Relaxed structures: amorphous Fe57B34Nb9

A learned potential made each cell by melting and quenching, and DFT then relaxed it at 0 K.

A cell of the glass, with its volume free (B33Fe56Nb9), relaxed in r2SCAN:
98
Lattice="9.9922 0 0 0 9.9922 0 0 0 9.9922" pbc="T T T"
Fe 4.447 7.99 0.046
Fe 5.075 1.01 0.092
Fe 9.939 1.405 0.097
B 6.898 2.177 0.254
Fe 8.664 6.787 0.341
B 3.143 0.096 0.463
Fe 7.257 4.632 0.59
B 6.167 9.059 0.718
Fe 4.877 5.257 0.794
B 4.15 3.224 0.906
Fe 9.844 4.175 1.035
B 3.143 6.354 0.978
Fe 1.046 6.245 1.055
B 1.546 0.526 1.222
Fe 2.528 4.302 1.217
Fe 2.358 8.293 1.25
Fe 9.919 8.748 1.408
B 7.704 8.7 1.549
Fe 8.375 2.372 1.728
Fe 5.868 2.973 1.809
Fe 6.345 7.081 1.802
Fe 3.344 1.628 1.94
B 9.91 0.744 2.053
B 4.231 7.163 2.054
Fe 6.828 0.675 2.224
B 8.35 5.588 2.152
Fe 1.087 2.438 2.271
Nb 4.569 9.425 2.428
B 8.403 7.328 2.493
B 7.468 4.148 2.676
B 8.565 9.775 2.767
B 1.319 7.776 2.949
B 1.353 4.391 2.976
Fe 2.768 6.01 2.966
B 5.109 1.671 3.092
Fe 5.5 4.974 3.053
Fe 3.468 3.519 3.27
Fe 0.171 6.154 3.353
B 3.06 8.049 3.35
Fe 9.357 3.956 3.526
Nb 1.721 0.016 3.629
Fe 6.848 8.418 3.7
Fe 9.265 1.519 3.873
Fe 9.523 8.438 4.026
B 5.821 0.439 4.134
Fe 4.861 6.984 4.089
Fe 3.825 1.317 4.55
Nb 6.771 2.777 4.468
B 3.974 5.139 4.505
Nb 7.722 6 4.468
Fe 7.816 0.046 4.977
Fe 1.979 5.074 4.968
Fe 1.874 7.52 4.997
Nb 1.293 2.68 5.122
B 8.87 3.266 5.398
Nb 4.2 8.953 5.406
B 0.319 0.686 5.494
B 9.622 6.999 5.519
B 8.178 8.049 5.633
Fe 3.879 3.393 5.684
Fe 5.693 5.017 5.67
Fe 9.831 4.985 5.884
Fe 5.851 0.954 6.159
Fe 3.773 6.224 6.356
Fe 6.22 7.523 6.389
Fe 8.587 1.584 6.533
Fe 2.441 0.506 6.575
Nb 0.147 8.924 6.819
B 5.721 3.273 6.941
Fe 7.662 4.189 6.999
Fe 1.23 6.471 6.963
B 9.746 3.358 7.132
Fe 2.001 3.918 7.355
Fe 8.424 6.811 7.382
Fe 7.556 9.312 7.405
B 4.23 4.171 7.548
Fe 0.645 1.551 7.612
Fe 4.161 1.877 7.584
Fe 2.783 8.304 7.704
B 4.74 7.39 7.944
Fe 5.806 5.538 8.091
Fe 5.265 9.454 8.092
Fe 6.704 1.621 8.184
B 9.075 0.434 8.38
Fe 9.84 5.149 8.511
B 3.405 0.184 8.686
B 0.502 3.166 8.835
B 7.775 5.477 8.793
Nb 3.071 5.851 8.808
Fe 8.469 2.902 8.948
B 9.023 8.699 8.984
Fe 0.685 7.454 9.06
Fe 6.723 7.57 9.137
Fe 5.43 3.405 9.198
Fe 1.379 9.697 9.162
B 1.463 4.375 9.521
Nb 2.479 2.221 9.556
Fe 7.732 0.188 9.952

A cell of the glass, with its volume free (B35Fe58Nb9), relaxed in r2SCAN:
102
Lattice="10.0985 0 0 0 10.0985 0 0 0 10.0985" pbc="T T T"
Fe 9.753 6.083 0.155
Nb 7.859 4.247 0.348
B 5.644 1.102 0.517
Fe 1.926 4.082 0.506
B 9.041 7.942 0.54
Nb 6.9 8.989 0.668
Fe 9.962 2.283 0.817
B 1.798 1.556 0.877
B 4.427 9.852 0.862
Fe 5.798 6.207 1.1
Fe 9.627 10.004 1.115
Fe 7.616 1.491 1.165
B 7.909 6.636 1.221
B 3.014 8.23 1.184
Fe 5.65 3.1 1.368
B 10.001 4.35 1.372
B 1.188 5.738 1.461
Fe 1.009 7.811 1.517
Fe 3.21 6.196 1.776
Fe 2.675 0.03 2.027
Fe 3.299 2.918 2.09
B 4.697 4.765 2.319
Fe 4.848 8.383 2.274
B 6.865 7.29 2.528
Fe 8.789 8.285 2.491
Fe 5.354 0.837 2.639
Fe 9.5 5.891 2.729
B 0.645 9.449 2.673
Fe 8.968 3.068 2.821
Fe 1.09 1.677 2.932
B 6.972 2.401 2.921
Fe 1.154 4.188 3.026
Nb 7.035 4.869 3.023
B 1.494 6.347 3.129
Fe 2.81 8.045 3.513
Fe 6.715 9.106 3.581
Fe 5.211 6.645 3.808
Nb 9.034 0.334 3.912
Fe 5.071 3.073 3.88
Fe 3.233 5.039 3.937
B 2.602 2.879 4.006
Fe 0.44 7.982 4.138
B 1.52 9.889 4.052
Fe 3.413 0.963 4.176
Fe 7.984 7.121 4.454
B 9.753 2.451 4.67
Fe 9.016 4.514 4.87
Fe 7.448 2.51 4.975
Fe 4.904 9.423 5.01
Fe 0.854 5.921 5.159
Fe 1.279 3.671 5.347
Fe 1.316 1.359 5.399
B 5.073 1.443 5.361
Fe 6.239 4.96 5.445
B 3.992 7.695 5.384
B 7.519 9.105 5.496
B 0.464 9.575 5.542
B 4.265 5.993 5.57
B 9.122 8.538 5.584
Fe 2.483 9.117 5.745
Fe 3.555 3.103 5.842
B 2.826 5.009 5.927
Fe 8.9 0.529 6.448
Nb 6.14 7.322 6.418
B 7.855 4.044 6.535
Fe 8.606 6.259 6.53
Fe 5.731 2.932 6.629
Fe 2.546 6.862 6.601
Fe 9.791 2.724 6.88
Fe 0.487 8.018 6.897
Nb 6.388 0.324 7.066
B 1.927 2.485 7.056
Nb 3.585 0.85 7.277
B 0.64 6.054 7.275
Fe 4.367 5.076 7.41
Fe 0.961 0.378 7.581
Fe 4.141 8.253 7.638
Fe 8.285 8.576 7.699
Fe 1.929 4.508 7.765
B 2.168 8.778 7.833
Fe 7.664 2.52 7.935
Fe 6.69 4.889 8.038
B 3.455 3.054 8.144
Fe 9.316 4.741 8.095
B 9.622 6.878 8.347
B 6.135 8.264 8.562
B 5.483 6.531 8.664
Fe 8.882 0.733 8.937
Fe 1.389 2.357 8.978
Fe 5.54 2.565 8.995
B 9.314 2.794 9.003
Fe 5.113 10.004 9.081
Fe 7.609 6.811 9.162
Fe 0.188 8.697 9.233
B 6.862 0.947 9.324
Nb 2.118 6.851 9.262
B 0.76 0.584 9.727
Fe 2.561 9.628 9.706
B 0.084 4.022 9.769
Nb 4.261 4.669 9.914
Fe 4.495 7.786 9.948
Fe 3.614 1.781 10.076

A cell of the glass, with its volume free (B33Fe56Nb9), relaxed in r2SCAN:
98
Lattice="10.0051 0 0 0 10.0051 0 0 0 10.0051" pbc="T T T"
B 6.549 1.7 0.142
Fe 1.153 1.352 0.163
Fe 0.216 7.197 0.394
Nb 4.134 2.091 0.533
B 1.228 3.517 0.464
B 2.37 6.6 0.454
Nb 5.804 4.668 0.551
Fe 4.438 7.009 0.679
Fe 4.601 9.583 0.697
Fe 8.566 1.649 0.794
Fe 8.948 4.326 0.95
Fe 3.158 4.641 0.971
B 6.239 8.325 1.048
Fe 9.572 9.384 1.096
Fe 2.2 8.525 1.286
B 2.698 0.632 1.548
B 6.128 6.75 1.845
Fe 6.461 0.327 1.934
Fe 1.078 5.442 1.91
B 9.122 6.268 2.049
B 0.125 1.114 2.079
Fe 1.629 2.559 2.147
B 4.447 3.577 2.352
Fe 7.838 8.003 2.389
B 9.326 2.561 2.483
Nb 6.757 2.842 2.532
Fe 7.363 5.407 2.593
Fe 5.039 8.292 2.79
Fe 2.703 6.81 2.911
Fe 4.865 5.608 3.093
Fe 1.421 9.919 3.082
Fe 0.139 7.781 3.299
Fe 8.505 0.596 3.413
Nb 3.838 1.368 3.371
Fe 9.887 4.262 3.474
Fe 2.634 4.127 3.555
B 3.184 8.932 3.686
B 6.774 9.283 3.758
B 6.169 0.965 4.09
B 8.76 2.628 4.14
B 7.94 4.141 4.147
Fe 0.814 2.009 4.379
Fe 8.567 6.195 4.368
B 4.02 7.498 4.413
B 8.35 8.499 4.381
Fe 4.767 3.373 4.521
Fe 4.888 9.492 4.833
Fe 0.995 5.901 4.875
Fe 6.4 4.83 5.118
Nb 6.389 7.409 5.101
Fe 9.952 9.694 5.087
Fe 7.047 2.41 5.189
B 1.303 3.877 5.157
Fe 1.951 7.994 5.178
Fe 3.398 5.63 5.358
Fe 2.559 0.313 5.489
B 8.921 1.511 5.568
Fe 7.375 9.933 5.709
Fe 2.882 2.755 5.963
Nb 9.075 3.909 6.165
Fe 9.339 7.492 6.202
Fe 5.111 1.526 6.319
B 5.188 5.959 6.418
Fe 4.048 7.665 6.552
B 0.934 9.103 6.695
B 5.688 9.203 6.722
B 6.755 3.62 6.868
B 4.082 9.683 6.909
Fe 4.592 4.195 7.042
Fe 1.47 4.667 7.088
Nb 0.726 1.559 7.165
Fe 7.173 5.682 7.188
B 2.526 8.932 7.188
Fe 9.081 9.576 7.44
Fe 1.38 7.133 7.687
Fe 7.2 8.254 7.731
Nb 7.78 1.685 7.824
Fe 2.942 0.857 8.093
B 4.119 2.422 8.095
Fe 9.293 5.761 8.217
Fe 5.394 6.691 8.295
B 7.828 4.081 8.385
Fe 5.384 0.432 8.551
Fe 5.925 3.027 8.615
Fe 3.279 5.741 8.615
Fe 2.286 3.197 8.707
B 9.244 7.929 8.657
Fe 9.732 3.185 8.936
Fe 3.432 8.288 8.938
Fe 1.038 9.249 8.875
B 9.496 0.763 9.139
B 4.146 3.921 9.094
B 5.743 8.367 9.38
Fe 1.129 5.213 9.46
Fe 7.523 9.622 9.764
B 2.722 0.059 9.944
B 7.598 3.143 9.856
Nb 7.589 6.778 9.966

A cell of the glass, with its volume free (B35Fe58Nb9), relaxed in r2SCAN:
102
Lattice="10.0802 0 0 0 10.0802 0 0 0 10.0802" pbc="T T T"
B 5.284 0.551 0.061
Nb 7.449 4.691 0.12
Fe 0.751 7.226 0.208
B 8.629 6.896 0.272
B 9.349 1.086 0.438
B 9.805 5.369 0.67
Fe 2.428 2.726 0.768
B 0.979 1.207 1.113
B 5.699 3.536 1.12
B 4.076 8.06 1.119
B 2.277 8.203 1.086
Fe 9.829 3.114 1.189
Fe 3.246 6.082 1.198
Fe 5.928 8.997 1.216
Fe 3.326 10.027 1.202
Fe 7.316 1.91 1.354
B 5.41 5.255 1.413
Nb 8.543 9.116 1.381
Fe 4.697 1.872 1.462
Fe 7.019 6.699 1.688
Fe 1.333 4.576 2.196
Fe 1.084 9.478 2.284
Fe 3.941 4.021 2.423
Fe 9.499 1.184 2.508
Fe 8.813 4.85 2.491
Nb 9.863 7.16 2.598
Fe 1.847 1.879 2.901
Fe 6.501 4.142 2.915
B 3.691 1.111 3.013
Fe 2.851 7.854 2.985
B 6.707 8.288 2.997
B 8.207 2.751 3.125
B 2.648 5.726 3.258
Fe 4.883 9.528 3.26
Fe 7.213 0.396 3.395
Nb 4.935 6.398 3.565
B 2.599 9.888 3.632
B 9.552 9.463 3.669
Fe 5.278 2.101 3.847
B 8.213 8.475 3.893
Fe 10.047 3.317 4.072
Fe 7.782 6.4 4.13
B 8.911 1.561 4.347
B 8.08 4.303 4.267
Fe 0.668 5.691 4.319
B 5.006 4.033 4.464
Fe 0.766 0.724 4.698
Nb 2.715 3.709 4.696
Fe 1.234 8.317 4.717
Fe 3.428 1.15 5.01
Fe 7.292 2.572 5.036
Fe 6.438 8.316 4.995
Fe 3.81 8.672 5.134
Fe 2.842 6.341 5.255
Fe 8.253 0.02 5.491
Fe 6.436 5.009 5.523
Fe 5.749 0.447 5.662
B 0.681 4.155 5.824
B 4.393 4.973 5.831
B 2.206 9.914 5.901
Fe 8.848 4.997 6.091
B 7.068 6.793 6.214
Nb 9.154 7.793 6.179
Nb 9.513 2.17 6.591
Fe 0.997 6.097 6.611
B 7.404 3.634 6.71
Nb 4.931 2.758 6.766
Nb 4.768 7.072 6.915
Fe 2.223 8.104 6.929
Fe 2.145 1.85 6.966
Fe 7.132 1.497 7.327
Fe 6.761 8.928 7.345
Fe 0.638 9.906 7.253
Fe 3.791 9.908 7.273
Fe 2.938 4.719 7.404
B 8.568 10.023 7.477
Fe 0.666 3.902 7.78
B 8.526 4.252 8.015
Fe 5.404 4.944 8.057
B 5.429 0.709 8.208
B 0.724 7.8 8.225
B 6.936 3.475 8.266
Fe 7.305 6.649 8.27
B 1.875 6.414 8.378
Fe 9.606 6.016 8.608
B 2.502 3.165 8.693
Fe 8.956 8.466 8.837
B 9.404 0.474 8.879
B 3.529 5.953 8.981
Fe 3.506 1.34 9.13
Fe 5.061 8.902 9.095
Fe 0.877 1.894 9.155
Fe 8.522 2.418 9.151
Fe 2.961 7.935 9.252
Fe 7.279 0.202 9.402
Fe 5.842 2.416 9.44
B 9.67 4.113 9.462
Fe 4.163 4.094 9.833
Fe 1.651 4.842 9.805
Fe 1.108 9.596 9.782
B 7.095 8.004 9.857
Fe 5.267 6.681 9.96
